Relaxed crystal structures

CaInS2Cl (P3m1), relaxed in HSE06:
{"group": "P3m1", "cell": {"a": 4.05, "c": 9.862}, "sites": [["Ca", "1a", 0, 0, 0], ["S", "1b", "1/3", "2/3", 0.1507], ["In", "1b", "1/3", "2/3", 0.3918], ["S", "1a", 0, 0, 0.4936], ["Cl", "1c", "2/3", "1/3", 0.8519]]}

In3AlS6 (I41/amd), relaxed in HSE06:
{"group": "I4_1/amd", "origin": 2, "cell": {"a": 7.505, "c": 32.018}, "sites": [["Al", "8e", 0, 0.25, 0.2048], ["In", "8c", 0, 0, 0], ["In", "16h", 0, 0.9878, 0.3307], ["S", "16h", 0, 0.0086, 0.2478], ["S", "16h", 0, 0.0107, 0.0774], ["S", "16h", 0, 0.0067, 0.4141]]}

In2Al2TeS5 (P31), relaxed in HSE06:
{"group": "P3_1", "cell": {"a": 7.021, "c": 18.07}, "sites": [["Al", "3a", 0.3332, 0.0278, 0], ["Al", "3a", 0.2936, 0.3161, 0.1657], ["In", "3a", -0.0011, 0.3363, 0.9701], ["In", "3a", 0.6621, 0.0138, 0.1371], ["S", "3a", 0.2943, 0.0072, 0.1266], ["S", "3a", 0.2814, 0.3084, 0.2917], ["S", "3a", 0.0251, 0.3597, 0.1169], ["S", "3a", 0.6667, 0.0231, 0.2858], ["Te", "3a", 0.6906, 0.6337, 0.1421], ["S", "3a", 0.0064, 0.6383, 0.3223]]}

In3AlSeS5 (P31), relaxed in HSE06:
{"group": "P3_1", "cell": {"a": 6.98, "c": 18.484}, "sites": [["In", "3a", 0.3357, 0.0133, 0], ["Al", "3a", 0.3331, 0.3286, 0.1692], ["In", "3a", 0.0003, 0.324, 0.9717], ["In", "3a", 0.6874, 0.003, 0.1397], ["S", "3a", 0.3224, 0.0102, 0.1346], ["S", "3a", 0.3196, 0.3107, 0.2935], ["S", "3a", 0.0509, 0.353, 0.1207], ["S", "3a", 0.6525, 0.0157, 0.2828], ["Se", "3a", 0.6972, 0.6354, 0.1541], ["S", "3a", 0.0333, 0.6941, 0.3291]]}

In5Ga2Al5TeS17 (P1), relaxed in HSE06:
{"group": "P1", "cell": {"a": 6.762, "b": 6.828, "c": 18.085, "alpha": 89.88, "beta": 90.35, "gamma": 119.65}, "sites": [["Al", "1a", 0.336, 0.02, 0], ["Ga", "1a", 0.2825, 0.3311, 0.1699], ["Al", "1a", 0.9762, 0.3319, 0.3397], ["Al", "1a", 0.6563, 0.9905, 0.5046], ["Al", "1a", 0.6793, 0.6719, 0.6709], ["Al", "1a", 0.0198, 0.6981, 0.8371], ["In", "1a", -0.0291, 0.3215, 0.9679], ["Ga", "1a", 0.6558, 0.0415, 0.1629], ["In", "1a", 0.6625, 0.6798, 0.3092], ["In", "1a", 0.9928, 0.6766, 0.4779], ["In", "1a", 0.3285, 1.0108, 0.6434], ["In", "1a", 0.3336, 0.3463, 0.8097], ["S", "1a", 0.3158, 0.0235, 0.1288], ["S", "1a", 0.2807, 0.3092, 0.2977], ["S", "1a", 0.9813, 0.2985, 0.4649], ["S", "1a", 0.6959, 0.9961, 0.63], ["S", "1a", 0.707, 0.712, 0.7965], ["S", "1a", 0.0031, 0.7111, 0.9632], ["S", "1a", -0.0179, 0.3495, 0.1234], ["S", "1a", 0.65, 0.0481, 0.2935], ["S", "1a", 0.626, 0.6766, 0.4547], ["S", "1a", 0.9685, 0.6436, 0.6231], ["S", "1a", 0.3347, 0.9848, 0.7893], ["S", "1a", 0.3459, 0.3346, 0.9575], ["Te", "1a", 0.6806, 0.6767, 0.1458], ["S", "1a", 0.0293, 0.6805, 0.3296], ["S", "1a", 0.3542, 0.0397, 0.4939], ["S", "1a", 0.3312, 0.3735, 0.6591], ["S", "1a", 0.9713, 0.3528, 0.8198], ["S", "1a", 0.6211, 0.9659, 0.9756]]}

ScIn5GaAl5TeS17 (P1), relaxed in HSE06:
{"group": "P1", "cell": {"a": 6.874, "b": 6.894, "c": 17.964, "alpha": 90.54, "beta": 89.85, "gamma": 119.77}, "sites": [["Al", "1a", 0.335, 0.024, 0], ["Ga", "1a", 0.3023, 0.3254, 0.1697], ["Al", "1a", 0.9807, 0.3204, 0.3399], ["Al", "1a", 0.6674, 0.9873, 0.5062], ["Al", "1a", 0.6832, 0.6702, 0.6698], ["Al", "1a", 0.0204, 0.6856, 0.8327], ["In", "1a", -0.0004, 0.3384, 0.9703], ["In", "1a", 0.6682, 0.0181, 0.1402], ["In", "1a", 0.672, 0.6778, 0.3116], ["In", "1a", 0.9974, 0.6683, 0.4785], ["Sc", "1a", 0.3349, 1.0041, 0.6397], ["In", "1a", 0.3348, 0.3345, 0.8048], ["S", "1a", 0.294, 0.0025, 0.1274], ["S", "1a", 0.2914, 0.3128, 0.2983], ["S", "1a", 0.987, 0.2923, 0.4665], ["S", "1a", 0.6977, 0.9912, 0.6323], ["S", "1a", 0.7087, 0.6978, 0.7968], ["S", "1a", 0.0167, 0.7154, 0.9595], ["S", "1a", 0.0277, 0.3715, 0.12], ["S", "1a", 0.6689, 0.0387, 0.2904], ["S", "1a", 0.6366, 0.6729, 0.4578], ["S", "1a", 0.9719, 0.6452, 0.6238], ["S", "1a", 0.329, 0.9702, 0.7841], ["S", "1a", 0.3596, 0.3353, 0.9535], ["Te", "1a", 0.7074, 0.6396, 0.1482], ["S", "1a", 0.0298, 0.6673, 0.332], ["S", "1a", 0.364, 0.028, 0.4961], ["S", "1a", 0.3446, 0.368, 0.657], ["S", "1a", 0.9775, 0.3418, 0.8214], ["S", "1a", 0.6382, 0.9876, 0.987]]}

ZnInS2Cl (I-4), relaxed in HSE06:
{"group": "I-4", "cell": {"a": 5.609, "c": 32.243}, "sites": [["Zn", "2a", 0, 0, 0], ["Zn", "4e", 0, 0, 0.332], ["Zn", "2d", 0, 0.5, 0.75], ["In", "4f", 0, 0.5, 0.0844], ["In", "4f", 0, 0.5, 0.9145], ["S", "8g", 0.2525, 0.2497, 0.039], ["S", "8g", 0.2453, 0.7506, 0.131], ["Cl", "8g", 0.2755, 0.2541, 0.2103]]}

ZnInS2Cl (P-4), relaxed in HSE06:
{"group": "P-4", "cell": {"a": 5.61, "c": 32.284}, "sites": [["Zn", "1d", 0.5, 0.5, 0.5], ["Zn", "2g", 0, 0.5, 0.5805], ["Zn", "2e", 0, 0, 0.3377], ["Zn", "2f", 0.5, 0.5, 0.1699], ["Zn", "1a", 0, 0, 0], ["In", "2g", 0, 0.5, 0.0849], ["In", "2g", 0, 0.5, 0.915], ["In", "2g", 0, 0.5, 0.2542], ["In", "2g", 0, 0.5, 0.7448], ["S", "4h", 0.2508, 0.2506, 0.039], ["S", "4h", 0.2491, 0.7505, 0.1308], ["S", "4h", 0.2501, 0.2479, 0.2088], ["S", "4h", 0.2507, 0.7456, 0.3007], ["Cl", "4h", 0.2457, 0.2247, 0.3799], ["Cl", "4h", 0.7237, 0.2502, 0.4597]]}

Zn8In7AlS16Cl8 (P2), relaxed in HSE06:
{"group": "P2", "cell": {"a": 5.558, "b": 32.34, "c": 5.556, "beta": 90}, "sites": [["Zn", "1d", 0.5, 0.5, 0.5], ["Zn", "1b", 0, 0.581, 0.5], ["Zn", "1c", 0.5, 0.419, 0], ["Zn", "1a", 0, 0.3366, 0], ["Zn", "1a", 0, 0.6633, 0], ["Zn", "1d", 0.5, 0.1676, 0.5], ["Zn", "1d", 0.5, 0.8325, 0.5], ["Zn", "1a", 0, 0.0036, 0], ["Al", "1b", 0, 0.0856, 0.5], ["In", "1c", 0.5, 0.0856, 0], ["In", "1c", 0.5, 0.9176, 0], ["In", "1b", 0, 0.9186, 0.5], ["In", "1b", 0, 0.2519, 0.5], ["In", "1c", 0.5, 0.2541, 0], ["In", "1c", 0.5, 0.7474, 0], ["In", "1b", 0, 0.7466, 0.5], ["S", "2e", 0.2336, 0.0437, 0.2658], ["S", "2e", 0.2544, 0.9644, 0.7496], ["S", "2e", 0.2341, 0.1275, 0.7335], ["S", "2e", 0.7534, 0.8717, 0.7511], ["S", "2e", 0.2505, 0.2067, 0.244], ["S", "2e", 0.2465, 0.7933, 0.7517], ["S", "2e", 0.2509, 0.2994, 0.7427], ["S", "2e", 0.7443, 0.7006, 0.7475], ["Cl", "2e", 0.2463, 0.379, 0.227], ["Cl", "2e", 0.2273, 0.6209, 0.7542], ["Cl", "2e", 0.7265, 0.4595, 0.2502], ["Cl", "2e", 0.2502, 0.5405, 0.2735]]}

ScIn5GaAl5TeS17 (P1), relaxed in HSE06:
{"group": "P1", "cell": {"a": 6.857, "b": 6.856, "c": 18.349, "alpha": 89.71, "beta": 90.66, "gamma": 120.02}, "sites": [["Al", "1a", 0.335, 0.024, 0], ["In", "1a", 0.335, 0.3498, 0.1723], ["Al", "1a", 0.9582, 0.3126, 0.3506], ["Al", "1a", 0.6504, 0.9918, 0.5126], ["Al", "1a", 0.6729, 0.6718, 0.6749], ["Al", "1a", 0.0184, 0.6956, 0.8378], ["Sc", "1a", 0.0009, 0.3461, 0.9693], ["In", "1a", 0.6833, -0.0024, 0.1199], ["Ga", "1a", 0.6402, 0.6834, 0.3417], ["In", "1a", -0.0159, 0.669, 0.4842], ["In", "1a", 0.3209, 0.0081, 0.6467], ["In", "1a", 0.3344, 0.3414, 0.8123], ["S", "1a", 0.3189, 0.9961, 0.125], ["S", "1a", 0.2996, 0.3609, 0.3095], ["S", "1a", 0.9783, 0.2936, 0.4749], ["S", "1a", 0.6856, 0.9953, 0.6365], ["S", "1a", 0.7072, 0.707, 0.7988], ["S", "1a", 0.0102, 0.7202, 0.9607], ["S", "1a", 0.0281, 0.3724, 0.111], ["S", "1a", 0.6723, 0.0105, 0.2997], ["S", "1a", 0.6134, 0.6686, 0.4697], ["S", "1a", 0.9583, 0.6442, 0.628], ["S", "1a", 0.3316, 0.9797, 0.7908], ["S", "1a", 0.3596, 0.3395, 0.956], ["Te", "1a", 0.7664, 0.6641, 0.1514], ["S", "1a", 0.9623, 0.6482, 0.3404], ["S", "1a", 0.3471, 0.0325, 0.5003], ["S", "1a", 0.3267, 0.371, 0.6646], ["S", "1a", 0.9767, 0.3511, 0.8272], ["S", "1a", 0.6353, 0.9887, 0.9773]]}
